Relaxed surfaces of CaCoH3 (Pm-3m)

Miller indices refer to the conventional cell with roughly a = 3.5 Å. A slab's termination, or an adsorbate's site, needn't be the most stable one. Unless it was free, the lattice is the bulk crystal's, which may come from another functional.

A (110) slab (10 Ca, 10 Co and 30 H atoms), relaxed in r2SCAN:
50
Lattice="4.9825 0 0 0 7.0463 0 0 0 27.4762" pbc="T T F"
H 1.36 1.762 7.704
H 1.36 5.285 7.704
Ca 2.413 0 8.718
H 4.917 0 8.732
Ca 2.413 3.523 8.718
H 4.917 3.523 8.732
Co 0.102 1.762 8.835
Co 0.102 5.285 8.835
H 3.687 1.762 9.899
H 3.687 5.285 9.899
H 1.214 1.762 10.103
H 1.214 5.285 10.103
H 2.499 0 11.232
Ca 4.966 0 11.244
Co 2.494 1.762 11.246
H 2.499 3.523 11.232
Ca 4.966 3.523 11.244
Co 2.494 5.285 11.246
H 1.257 1.762 12.508
H 3.744 1.762 12.479
H 1.257 5.285 12.508
H 3.744 5.285 12.479
Ca 2.486 0 13.738
H 4.979 0 13.738
Co 0.003 1.762 13.738
Ca 2.486 3.523 13.738
H 4.979 3.523 13.738
Co 0.003 5.285 13.738
H 1.257 1.762 14.968
H 3.744 1.762 14.998
H 1.257 5.285 14.968
H 3.744 5.285 14.998
H 2.499 0 16.244
Ca 4.966 0 16.232
Co 2.494 1.762 16.23
H 2.499 3.523 16.244
Ca 4.966 3.523 16.232
Co 2.494 5.285 16.23
H 1.214 1.762 17.373
H 1.214 5.285 17.373
H 3.687 1.762 17.578
H 3.687 5.285 17.578
Co 0.102 1.762 18.641
Co 0.102 5.285 18.641
H 4.917 0 18.744
H 4.917 3.523 18.744
Ca 2.413 0 18.758
Ca 2.413 3.523 18.758
H 1.36 1.762 19.772
H 1.36 5.285 19.772

A (110) slab (10 Ca, 10 Co and 30 H atoms), relaxed in r2SCAN with the first 20 atoms held:
50
Lattice="4.9825 0 0 0 7.0463 0 0 0 26.2306" pbc="T T F"
Ca 0 0 11.247
H 2.491 0 11.247
Co 2.491 1.762 11.247
Ca 0 3.523 11.247
H 2.491 3.523 11.247
Co 2.491 5.285 11.247
H 1.246 1.762 12.492
H 3.737 1.762 12.492
H 1.246 5.285 12.492
H 3.737 5.285 12.492
H 0 0 13.738
Ca 2.491 0 13.738
Co 0 1.762 13.738
H 0 3.523 13.738
Ca 2.491 3.523 13.738
Co 0 5.285 13.738
H 1.246 1.762 14.984
H 3.737 1.762 14.984
H 1.246 5.285 14.984
H 3.737 5.285 14.984
H 1.074 1.762 7.796
H 3.908 1.762 7.796
H 1.074 5.285 7.796
H 3.908 5.285 7.796
Ca 2.491 0 8.571
Ca 2.491 3.523 8.571
H 0 0 8.92
Co 0 1.762 8.923
H 0 3.523 8.92
Co 0 5.285 8.923
H 1.214 1.762 10.022
H 3.769 1.762 10.022
H 1.214 5.285 10.022
H 3.769 5.285 10.022
Ca 0 0 16.226
H 2.491 0 16.237
Co 2.491 1.762 16.23
Ca 0 3.523 16.226
H 2.491 3.523 16.237
Co 2.491 5.285 16.23
H 1.27 1.762 17.483
H 3.713 1.762 17.483
H 1.27 5.285 17.483
H 3.713 5.285 17.483
Co 0 1.762 18.6
Co 0 5.285 18.6
Ca 2.491 0 18.786
Ca 2.491 3.523 18.786
H 0 0 18.863
H 0 3.523 18.863

A (211) slab (16 Ca, 16 Co and 48 H atoms), relaxed in r2SCAN:
80
Lattice="4.9825 0 0 0 12.2046 0 0 0 26.5266" pbc="T T F"
H 3.255 4.045 7.439
H 1.727 10.147 7.439
Ca 2.524 1.982 8.288
H 0.082 2.086 8.295
Ca 2.459 8.084 8.288
H 4.9 8.189 8.295
Co 2.48 5.061 8.395
Co 2.503 11.163 8.395
H 1.256 6.083 8.873
H 3.726 12.185 8.873
H 3.677 6.091 9
H 1.305 12.193 9
Co 0.027 1.052 9.63
Ca 4.922 4.092 9.6
Co 4.956 7.154 9.63
Ca 0.06 10.195 9.6
H 2.386 4.042 9.726
H 2.597 10.144 9.726
H 1.26 2.024 10.425
H 3.722 2.038 10.379
H 1.26 8.141 10.379
H 3.722 8.127 10.425
H 4.975 0.003 11.085
Co 2.48 3.04 11.124
H 0.007 6.106 11.085
Ca 2.474 6.098 11.134
Co 2.502 9.142 11.124
Ca 2.508 12.201 11.134
H 1.235 4.061 11.838
H 3.73 4.069 11.808
H 1.252 10.171 11.808
H 3.748 10.163 11.838
Ca 0.005 2.039 12.531
Co 4.974 5.086 12.531
Ca 4.978 8.142 12.531
Co 0.009 11.188 12.531
H 2.509 2.036 12.556
H 2.473 8.138 12.556
H 1.257 0.001 13.256
H 3.749 -0.001 13.271
H 1.234 6.102 13.271
H 3.725 6.103 13.256
Co 2.5 1.017 13.996
Ca 2.487 4.063 13.996
H 4.965 4.067 13.971
Co 2.483 7.119 13.996
H 0.018 10.169 13.971
Ca 2.496 10.165 13.996
H 1.256 2.041 14.688
H 3.743 2.034 14.718
H 1.239 8.136 14.718
H 3.726 8.144 14.688
Ca 0.017 0.004 15.392
Co 0.011 3.062 15.402
H 2.499 6.099 15.442
Ca 4.966 6.106 15.392
Co 4.972 9.165 15.402
H 2.484 12.201 15.442
H 1.231 4.078 16.102
H 3.752 4.064 16.147
H 1.231 10.166 16.147
H 3.752 10.18 16.102
H 0.106 2.061 16.801
H 4.877 8.163 16.801
Ca 2.551 2.01 16.926
Co 2.465 5.05 16.897
Ca 2.431 8.112 16.926
Co 2.518 11.153 16.897
H 3.797 0.012 17.526
H 1.186 6.114 17.526
H 1.235 0.019 17.654
H 3.748 6.121 17.654
Co 0.011 1.041 18.132
Co 4.971 7.144 18.132
H 2.409 4.016 18.232
Ca 4.95 4.121 18.238
H 2.573 10.118 18.232
Ca 0.032 10.223 18.238
H 4.218 2.057 19.087
H 0.764 8.16 19.087

A (210) slab (14 Ca, 14 Co and 42 H atoms), relaxed in r2SCAN:
70
Lattice="7.0463 0 0 -3.5232 7.878 0 0 0 26.0492" pbc="T T F"
H -1.775 7.137 7.603
Ca 3.55 3.111 7.764
H 3.675 0.784 8.062
H -0.119 0.722 8.345
H 1.941 4.801 8.293
Co 1.796 0.685 8.388
H -1.919 4.667 8.352
Co 5.282 0.832 8.477
H 1.808 2.3 9.011
Ca -0.062 6.191 8.98
Ca 3.583 6.334 9.119
H 5.222 2.335 9.203
Co 1.778 3.969 9.834
H 1.66 7.763 9.849
H 1.821 0.011 9.939
H 3.514 3.917 9.942
H 0.002 3.969 9.875
Co 5.264 3.956 9.884
Ca 0.012 1.638 10.597
Ca 3.518 1.544 10.727
H -1.767 5.531 10.666
H 1.773 5.513 10.676
H 1.755 3.141 11.432
Co 1.756 7.075 11.445
H 3.523 7.099 11.428
H 5.293 3.178 11.468
Co -1.758 7.085 11.466
H -0.002 7.064 11.469
H 5.289 0.786 12.217
Ca 0.004 4.733 12.212
H 1.76 0.78 12.257
Ca 3.52 4.719 12.254
H 0.001 2.365 13.015
Co 1.762 2.363 13.025
H 3.522 2.362 13.035
Co 5.285 2.363 13.025
H -1.775 6.293 13.025
H 1.775 6.312 13.024
Ca 0.003 0.008 13.796
H 1.763 3.946 13.792
H 5.281 3.94 13.832
Ca -0.004 7.871 13.838
H 5.277 1.549 14.582
H 1.768 1.586 14.617
Co -1.756 5.53 14.605
H 0.002 5.54 14.58
Co 1.758 5.52 14.583
H 3.523 5.505 14.621
Ca 0.005 3.182 15.322
H -1.773 7.092 15.373
H 1.767 7.074 15.383
Ca 3.511 3.089 15.452
H 0.009 0.81 16.107
H 1.702 4.716 16.11
Co 1.745 0.757 16.216
H 3.521 0.758 16.175
Co 5.305 0.771 16.165
H -1.66 4.842 16.2
H 5.347 2.391 16.846
Ca 3.463 6.27 16.93
H 1.715 2.427 17.039
Ca 0.062 6.413 17.069
Co 5.288 3.895 17.572
H 5.443 0.06 17.697
Co 1.727 4.042 17.662
H 3.642 4.004 17.704
H -1.941 7.804 17.756
H -0.152 3.942 17.987
Ca -0.027 1.616 18.286
H 1.775 5.468 18.446

A (111) slab (12 Ca, 12 Co and 36 H atoms, net moment 3.1 μB), relaxed in r2SCAN:
60
Lattice="4.9825 0 0 0 8.6299 0 0 0 27.2246" pbc="T T F"
Co 2.491 4.284 7.716
H 1.232 3.557 8.544
H 3.75 3.557 8.544
Ca 0 5.72 8.457
H 0 1.439 8.643
Ca 2.491 1.417 8.555
H 2.491 5.731 8.561
H 1.372 7.815 8.672
H 3.61 7.815 8.672
Co 0 2.837 9.553
Co 2.491 7.164 9.584
Ca 0 0.019 10.514
H 0 4.321 10.537
H 1.282 6.485 10.522
H 3.7 6.485 10.522
H 1.257 2.152 10.596
H 3.726 2.152 10.596
Ca 2.491 4.281 10.553
H 2.491 8.624 10.612
Co 2.491 1.435 11.601
Co 0 5.748 11.567
H 1.243 0.722 12.607
H 3.739 0.722 12.607
Ca 0 2.872 12.594
H 2.491 2.874 12.613
H 1.248 5.035 12.585
H 3.735 5.035 12.585
H 0 7.194 12.564
Ca 2.491 7.202 12.602
Co 0 0 13.612
Co 2.491 4.315 13.612
Ca 2.491 1.428 14.622
H 1.248 3.595 14.639
H 3.735 3.595 14.639
Ca 0 5.758 14.631
H 2.491 5.756 14.611
H 1.243 7.908 14.618
H 3.739 7.908 14.618
H 0 1.436 14.66
Co 2.491 7.195 15.623
Co 0 2.882 15.658
H 2.491 0.006 16.613
H 1.257 6.478 16.628
H 3.726 6.478 16.628
H 1.282 2.144 16.703
H 3.7 2.144 16.703
H 0 4.309 16.687
Ca 2.491 4.349 16.671
Ca 0 8.611 16.711
Co 2.491 1.466 17.641
Co 0 5.793 17.671
H 1.372 0.814 18.553
H 3.61 0.814 18.553
H 0 7.191 18.581
H 2.491 2.899 18.664
H 1.232 5.073 18.681
H 3.75 5.073 18.681
Ca 2.491 7.213 18.669
Ca 0 2.91 18.768
Co 2.491 4.346 19.508
